Relaxed structures from a DFT study of the reaction CH3* + H* → CH4(g) (recombinative desorption) at two neighbouring top atoms (Si-CH3 and Ge-H) on otherwise H-covered Si(111)

They can include metastable forms and reference structures, such as a clean host or a free molecule. Learned potentials proposed many of the starting structures, and made any amorphous part.

A slab (CGeH20Si71), relaxed in r2SCAN+rVV10 with the first 27 atoms held:
93
Lattice="11.5311 0 0 -5.7655 9.9862 0 0 0 27.5" pbc="T T F"
H 0 0 6
H 3.844 0 6
H 7.687 0 6
H -1.922 3.329 6
H 1.922 3.329 6
H 5.765 3.329 6
H -3.844 6.657 6
H 0 6.657 6
H 3.844 6.657 6
Si 0 0 7.49
Si 3.844 0 7.49
Si 7.687 0 7.49
Si -1.922 3.329 7.49
Si 1.922 3.329 7.49
Si 5.765 3.329 7.49
Si -3.844 6.657 7.49
Si 0 6.657 7.49
Si 3.844 6.657 7.49
Si 0 2.219 8.275
Si 3.844 2.219 8.275
Si 7.687 2.219 8.275
Si -1.922 5.548 8.275
Si 1.922 5.548 8.275
Si 5.766 5.548 8.275
Si -3.844 8.877 8.275
Si 0 8.877 8.275
Si 3.844 8.877 8.275
Si 0.001 2.219 10.625
Si 3.844 2.218 10.624
Si 7.688 2.218 10.624
Si -1.921 5.548 10.624
Si 1.922 5.547 10.624
Si 5.766 5.547 10.623
Si -3.843 8.877 10.624
Si 0 8.876 10.624
Si 3.844 8.877 10.624
Si 1.922 1.109 11.412
Si 5.766 1.109 11.41
Si 9.611 1.109 11.412
Si 0.001 4.437 11.411
Si 3.845 4.438 11.407
Si 7.688 4.438 11.408
Si -1.921 7.766 11.411
Si 1.923 7.766 11.409
Si 5.767 7.766 11.409
Si 1.923 1.109 13.766
Si 5.767 1.108 13.764
Si 9.611 1.108 13.766
Si 0.002 4.437 13.764
Si 3.846 4.437 13.759
Si 7.688 4.438 13.76
Si -1.919 7.765 13.764
Si 1.924 7.766 13.762
Si 5.766 7.764 13.761
Si -1.922 3.329 14.549
Si 1.926 3.33 14.549
Si 5.767 3.328 14.547
Si -3.842 6.656 14.548
Si 0.003 6.655 14.549
Si 3.845 6.655 14.546
Si -5.763 9.982 14.55
Si -1.92 9.984 14.55
Si 1.924 9.984 14.55
Si 5.767 3.328 16.899
Si 9.589 3.34 16.899
Si 1.946 3.352 16.897
Si 0.015 6.648 16.899
Si 3.835 6.648 16.896
Si -3.841 6.655 16.9
Si -1.919 9.984 16.903
Si 1.925 9.984 16.902
Si 5.768 9.958 16.9
Ge 0.006 2.218 17.681
Si 3.849 2.219 17.661
Si 7.684 2.217 17.664
Si 5.765 5.548 17.659
Si -1.918 5.553 17.66
Si 1.929 5.55 17.71
Si -3.838 8.869 17.665
Si 0.003 8.87 17.66
Si 3.844 8.864 17.66
H 0.001 2.215 19.222
H 3.853 2.219 19.158
H 7.685 2.219 19.16
H -1.923 5.549 19.157
H 5.768 5.546 19.156
H -3.839 8.869 19.161
H 0.003 8.874 19.157
H 3.846 8.868 19.157
C 1.93 5.552 19.597
H 2.797 5.009 19.98
H 1.028 5.074 19.983
H 1.969 6.574 19.98

A slab (GeH16Si71), relaxed in r2SCAN+rVV10 with the first 27 atoms held:
88
Lattice="11.5311 0 0 -5.7655 9.9862 0 0 0 27.5" pbc="T T F"
H 0 0 6
H 3.844 0 6
H 7.687 0 6
H -1.922 3.329 6
H 1.922 3.329 6
H 5.765 3.329 6
H -3.844 6.657 6
H 0 6.657 6
H 3.844 6.657 6
Si 0 0 7.49
Si 3.844 0 7.49
Si 7.687 0 7.49
Si -1.922 3.329 7.49
Si 1.922 3.329 7.49
Si 5.765 3.329 7.49
Si -3.844 6.657 7.49
Si 0 6.657 7.49
Si 3.844 6.657 7.49
Si 0 2.219 8.275
Si 3.844 2.219 8.275
Si 7.687 2.219 8.275
Si -1.922 5.548 8.275
Si 1.922 5.548 8.275
Si 5.766 5.548 8.275
Si -3.844 8.877 8.275
Si 0 8.877 8.275
Si 3.844 8.877 8.275
Si 0.002 2.221 10.626
Si 3.845 2.219 10.625
Si 7.687 2.218 10.622
Si -1.921 5.55 10.625
Si 1.922 5.55 10.625
Si 5.758 5.543 10.626
Si -3.839 8.875 10.623
Si 0.004 8.877 10.623
Si 3.845 8.874 10.622
Si 1.924 1.11 11.409
Si 5.768 1.11 11.41
Si 9.611 1.108 11.403
Si 0.003 4.441 11.412
Si 3.833 4.432 11.426
Si 7.687 4.438 11.4
Si -1.916 7.768 11.412
Si 1.924 7.767 11.413
Si 5.77 7.764 11.399
Si 7.668 4.448 13.75
Si 5.765 7.737 13.748
Si 1.93 1.112 13.766
Si 5.772 1.113 13.762
Si 9.607 1.105 13.756
Si 3.833 4.44 13.79
Si 0 4.459 13.77
Si -1.906 7.765 13.764
Si 1.929 7.758 13.764
Si 9.602 3.336 14.503
Si -3.83 6.662 14.543
Si -1.913 9.985 14.542
Si 1.924 9.979 14.546
Si 5.773 9.969 14.499
Si 1.89 3.321 14.585
Si 5.763 3.329 14.559
Si 0.012 6.668 14.584
Si 3.845 6.657 14.576
Si 3.875 0.007 16.888
Si 5.791 3.347 16.913
Si 9.577 3.378 16.867
Si -3.822 6.646 16.893
Si 0.12 6.62 16.938
Si 3.792 6.62 16.927
Si 5.789 9.902 16.866
Si 1.935 9.981 16.897
Si 2.037 3.521 16.995
Ge 0.086 2.244 17.219
Si -3.794 8.865 17.647
Si 3.879 2.22 17.67
Si 7.704 2.209 17.655
Si -1.867 5.586 17.651
Si 5.767 5.573 17.664
Si 0.018 8.858 17.659
Si 3.844 8.853 17.654
Si 1.964 5.62 18.029
H 7.738 2.232 19.149
H -1.921 5.525 19.144
H -3.835 8.877 19.141
H 3.879 8.898 19.148
H 3.898 2.206 19.164
H 5.794 5.56 19.159
H 0.014 8.901 19.154

A slab (GeH16Si71), relaxed in r2SCAN+rVV10 with the first 27 atoms held:
88
Lattice="11.5311 0 0 -5.7655 9.9862 0 0 0 27.5" pbc="T T F"
H 0 0 6
H 3.844 0 6
H 7.687 0 6
H -1.922 3.329 6
H 1.922 3.329 6
H 5.765 3.329 6
H -3.844 6.657 6
H 0 6.657 6
H 3.844 6.657 6
Si 0 0 7.49
Si 3.844 0 7.49
Si 7.687 0 7.49
Si -1.922 3.329 7.49
Si 1.922 3.329 7.49
Si 5.765 3.329 7.49
Si -3.844 6.657 7.49
Si 0 6.657 7.49
Si 3.844 6.657 7.49
Si 0 2.219 8.275
Si 3.844 2.219 8.275
Si 7.687 2.219 8.275
Si -1.922 5.548 8.275
Si 1.922 5.548 8.275
Si 5.766 5.548 8.275
Si -3.844 8.877 8.275
Si 0 8.877 8.275
Si 3.844 8.877 8.275
Si -0.001 2.217 10.624
Si 3.844 2.217 10.625
Si 7.689 2.216 10.623
Si -1.923 5.546 10.624
Si 1.921 5.545 10.626
Si 5.769 5.545 10.624
Si -3.844 8.885 10.628
Si 0 8.877 10.621
Si 3.847 8.878 10.622
Si 1.922 1.121 11.427
Si 5.766 1.108 11.409
Si 9.611 1.108 11.414
Si -0.001 4.434 11.41
Si 3.845 4.435 11.407
Si 7.69 4.434 11.412
Si -1.922 7.767 11.402
Si 1.924 7.767 11.4
Si 5.768 7.765 11.404
Si 1.914 1.116 13.791
Si 5.766 1.103 13.76
Si 9.62 1.108 13.765
Si -0.017 4.427 13.766
Si 3.847 4.429 13.763
Si 7.7 4.426 13.763
Si -1.939 7.779 13.753
Si 1.925 7.772 13.752
Si 5.789 7.786 13.755
Si 7.694 0.002 14.545
Si 5.774 3.322 14.539
Si 7.689 6.645 14.545
Si -0.006 6.658 14.5
Si 3.858 6.658 14.5
Si 0 0.002 14.585
Si 3.843 0.003 14.559
Si 9.608 3.313 14.587
Si 1.913 3.359 14.58
Si 0.004 0.06 16.934
Si -1.837 3.249 16.938
Si 5.781 3.3 16.885
Si -3.823 6.648 16.894
Si -0.034 6.647 16.873
Si 3.9 6.664 16.876
Si -1.926 9.961 16.912
Si 1.933 9.981 16.894
Si 1.828 3.18 16.993
Si 1.943 5.466 17.169
Si -1.926 5.482 17.644
Si 5.796 5.512 17.644
Si 0.02 8.866 17.649
Si 3.861 8.882 17.649
Si 3.865 2.203 17.659
Si 7.713 2.217 17.654
Si -3.866 8.864 17.66
Ge -0.036 2.162 18.145
H 7.673 2.198 19.149
H 5.764 5.538 19.139
H -1.896 5.558 19.138
H 0.019 8.825 19.144
H 3.834 8.83 19.143
H 3.881 2.197 19.154
H -3.838 8.847 19.155

A slab (CGeH22Si71), relaxed in r2SCAN+rVV10 with the first 27 atoms held:
95
Lattice="11.5311 0 0 -5.7655 9.9862 0 0 0 27.5" pbc="T T F"
H 0 0 6
H 3.844 0 6
H 7.687 0 6
H -1.922 3.329 6
H 1.922 3.329 6
H 5.765 3.329 6
H -3.844 6.657 6
H 0 6.657 6
H 3.844 6.657 6
Si 0 0 7.49
Si 3.844 0 7.49
Si 7.687 0 7.49
Si -1.922 3.329 7.49
Si 1.922 3.329 7.49
Si 5.765 3.329 7.49
Si -3.844 6.657 7.49
Si 0 6.657 7.49
Si 3.844 6.657 7.49
Si 0 2.219 8.275
Si 3.844 2.219 8.275
Si 7.687 2.219 8.275
Si -1.922 5.548 8.275
Si 1.922 5.548 8.275
Si 5.766 5.548 8.275
Si -3.844 8.877 8.275
Si 0 8.877 8.275
Si 3.844 8.877 8.275
Si 0.001 2.219 10.625
Si 3.844 2.218 10.624
Si 7.689 2.218 10.624
Si -1.921 5.548 10.624
Si 1.922 5.547 10.625
Si 5.766 5.548 10.623
Si -3.842 8.876 10.625
Si 0.001 8.876 10.624
Si 3.844 8.876 10.625
Si 1.923 1.109 11.411
Si 5.767 1.109 11.41
Si 9.611 1.109 11.412
Si 0.001 4.438 11.413
Si 3.846 4.438 11.408
Si 7.688 4.438 11.408
Si -1.92 7.766 11.411
Si 1.922 7.766 11.411
Si 5.767 7.766 11.408
Si 1.924 1.108 13.765
Si 5.768 1.108 13.763
Si 9.612 1.108 13.765
Si 0.002 4.438 13.767
Si 3.847 4.437 13.759
Si 7.689 4.438 13.76
Si -1.918 7.765 13.765
Si 1.923 7.765 13.765
Si 5.768 7.766 13.759
Si -1.921 3.328 14.549
Si 1.927 3.328 14.548
Si 5.768 3.327 14.547
Si -3.842 6.656 14.547
Si 3.847 6.656 14.546
Si -1.919 9.985 14.55
Si 1.925 9.985 14.55
Si 0.003 6.656 14.557
Si -5.763 9.982 14.551
Si 3.846 -0.001 16.901
Si 1.948 3.339 16.896
Si 5.769 3.328 16.899
Si 9.59 3.339 16.899
Si -3.842 6.656 16.898
Si 0.004 6.654 16.913
Si 3.848 6.655 16.896
Si 1.926 9.985 16.902
Si 5.77 9.959 16.902
Ge 0.004 2.218 17.685
Si 3.853 2.218 17.664
Si 7.685 2.218 17.665
Si -1.925 5.55 17.665
Si 1.934 5.548 17.666
Si 5.769 5.546 17.662
Si -3.836 8.868 17.667
Si 0.003 8.878 17.664
Si 3.845 8.868 17.665
H 0.007 2.221 19.225
H 3.851 2.221 19.16
H 7.685 2.22 19.161
H -1.941 5.544 19.16
H 1.953 5.537 19.16
H 5.768 5.548 19.158
H -3.835 8.867 19.163
H 0 8.891 19.16
H 3.845 8.865 19.161
H -0.108 5.697 20.964
H 0.795 7.225 20.995
C 0.406 6.412 21.603
H 1.23 5.915 22.112
H -0.291 6.809 22.338

A slab (CGeH20Si71), relaxed in r2SCAN+rVV10 with the first 27 atoms held:
93
Lattice="11.5311 0 0 -5.7655 9.9862 0 0 0 27.5" pbc="T T F"
H 0 0 6
H 3.844 0 6
H 7.687 0 6
H -1.922 3.329 6
H 1.922 3.329 6
H 5.765 3.329 6
H -3.844 6.657 6
H 0 6.657 6
H 3.844 6.657 6
Si 0 0 7.49
Si 3.844 0 7.49
Si 7.687 0 7.49
Si -1.922 3.329 7.49
Si 1.922 3.329 7.49
Si 5.765 3.329 7.49
Si -3.844 6.657 7.49
Si 0 6.657 7.49
Si 3.844 6.657 7.49
Si 0 2.219 8.275
Si 3.844 2.219 8.275
Si 7.687 2.219 8.275
Si -1.922 5.548 8.275
Si 1.922 5.548 8.275
Si 5.766 5.548 8.275
Si -3.844 8.877 8.275
Si 0 8.877 8.275
Si 3.844 8.877 8.275
Si 0 2.22 10.627
Si 3.844 2.219 10.625
Si 7.688 2.218 10.624
Si -1.92 5.547 10.625
Si 1.921 5.548 10.626
Si 5.765 5.547 10.62
Si -3.842 8.878 10.621
Si 0.001 8.877 10.624
Si 3.843 8.877 10.625
Si 1.922 1.109 11.412
Si 5.766 1.109 11.411
Si 9.61 1.109 11.415
Si 0.001 4.438 11.419
Si 3.844 4.438 11.409
Si 7.687 4.438 11.404
Si -1.921 7.767 11.406
Si 1.922 7.766 11.414
Si 5.768 7.766 11.398
Si 5.771 7.765 13.746
Si 1.921 1.107 13.767
Si 5.767 1.109 13.764
Si 9.611 1.109 13.771
Si -0.001 4.439 13.778
Si 3.844 4.439 13.763
Si 7.685 4.438 13.755
Si -1.923 7.769 13.758
Si 1.923 7.766 13.769
Si 3.845 -0.001 14.548
Si 5.767 3.328 14.546
Si -3.842 6.657 14.539
Si 3.853 6.66 14.54
Si 5.767 9.978 14.546
Si 1.924 3.327 14.554
Si 9.605 3.329 14.551
Si -0.003 6.661 14.554
Si 1.923 9.985 14.553
Si 1.95 3.33 16.92
Si 5.77 3.327 16.897
Si 9.588 3.34 16.907
Si -3.84 6.656 16.889
Si -0.002 6.659 16.914
Si 3.861 6.662 16.897
Si -1.92 9.984 16.9
Si 1.926 9.985 16.904
Si 5.77 9.954 16.902
Si 1.939 5.554 17.573
Ge 0 2.211 17.664
Si 3.862 2.213 17.672
Si 7.683 2.217 17.669
Si 5.776 5.545 17.662
Si -1.928 5.551 17.668
Si -3.835 8.866 17.664
Si 0.003 8.88 17.669
Si 3.844 8.871 17.67
H 3.871 2.209 19.167
H 7.676 2.219 19.164
H 5.78 5.549 19.157
H -1.954 5.559 19.163
H -3.834 8.857 19.159
H -0.004 8.892 19.164
H 3.844 8.865 19.165
H 0.245 5.341 20.568
H 1.13 6.881 20.596
C 0.755 6.061 21.205
H 1.587 5.573 21.708
H 0.056 6.448 21.944
